Relaxed surfaces of NCo2Pt2 (I4/mmm)

Miller indices refer to the conventional cell with roughly a = 3.8 Å, c = 7.9 Å. A slab's termination, or an adsorbate's site, needn't be the most stable one. Unless it was free, the lattice is the bulk crystal's, which may come from another functional.

A (001) slab (6 Co, 3 N and 6 Pt atoms, net moment 12.8 μB), relaxed in r2SCAN with the first 5 atoms held:
15
Lattice="3.7812 0 0 0 3.7812 0 0 0 24.8096" pbc="T T F"
Co 1.891 0 11.28
Co 0 1.891 11.28
N 1.891 1.891 11.28
Pt 0 0 13.201
Pt 1.891 1.891 13.53
N 0 0 6.874
Co 1.891 0 7.229
Co 0 1.891 7.229
Pt 1.891 1.891 9.046
Pt 0 0 9.321
Co 1.891 0 15.455
Co 0 1.891 15.455
N 0 0 15.657
Pt 1.891 1.891 17.435
Pt 0 0 17.641

A (105) slab (28 Co, 14 N and 28 Pt atoms, net moment 48.2 μB), relaxed in r2SCAN:
70
Lattice="7.5624 0 0 -1.8906 10.3319 0 0 0 24.9028" pbc="T T F"
N -1.227 9.683 7.014
N 1.839 9.107 7.309
Co 7.266 0.769 7.433
Co 0.341 9.866 7.781
Pt 6.039 5.055 7.949
Pt 1.033 5.454 7.944
Co 3.076 10.179 7.972
Pt 2.482 1.978 8.059
Pt 5.248 2.363 8.255
Pt 0.163 3.084 8.267
Pt 3.506 4.353 8.344
N 5.691 6.988 8.268
Co 5.586 8.837 8.43
N 2.709 6.214 8.68
Co 2.024 7.993 8.742
Co 4.261 6.933 9.355
Co -0.415 7.011 9.418
Pt -0.093 0.967 9.919
Pt 3.836 0.925 10.013
Co 1.993 5.253 10.269
Pt 3.779 9.326 10.265
Pt -0.017 9.433 10.286
Co 5.633 5.136 10.413
Co 0.012 3.39 10.9
Co 3.786 3.405 10.902
N 5.684 3.4 11.116
N 1.889 3.466 11.052
Pt 1.87 7.806 11.358
Pt 5.665 7.811 11.403
Co 1.887 1.684 11.659
Co 5.674 1.665 11.741
Pt 0.012 5.939 11.875
Pt 3.772 5.98 11.953
N -0.004 10.202 12.21
Co 1.891 10.285 12.451
Co 5.672 10.285 12.451
N 5.676 0.036 12.693
Pt 1.9 4.258 12.95
Pt 5.659 4.299 13.028
Co -0.002 8.574 13.162
Co 3.784 8.555 13.244
Pt 0.007 2.427 13.499
Pt 3.801 2.433 13.545
N -0.013 6.838 13.787
N 3.783 6.773 13.851
Co 1.886 6.833 14.001
Co 5.659 6.849 14.003
Co 0.039 5.102 14.49
Pt 5.689 0.805 14.617
Pt 1.892 0.913 14.638
Co 3.678 4.986 14.634
Pt 1.836 9.314 14.89
Pt 5.765 9.271 14.984
Co 6.086 3.227 15.485
Co 1.411 3.305 15.548
Co 3.648 2.246 16.161
N 2.963 4.025 16.222
Co 0.086 1.402 16.473
N -0.02 3.251 16.634
Pt 2.166 5.886 16.559
Pt 5.509 7.155 16.636
Pt 0.423 7.875 16.648
Pt 3.19 8.26 16.844
Co 2.596 0.059 16.931
Pt 4.639 4.784 16.959
Pt -0.368 5.184 16.954
Co 5.33 0.372 17.122
Co -1.594 9.47 17.47
N 3.833 1.131 17.594
N 6.899 0.555 17.888
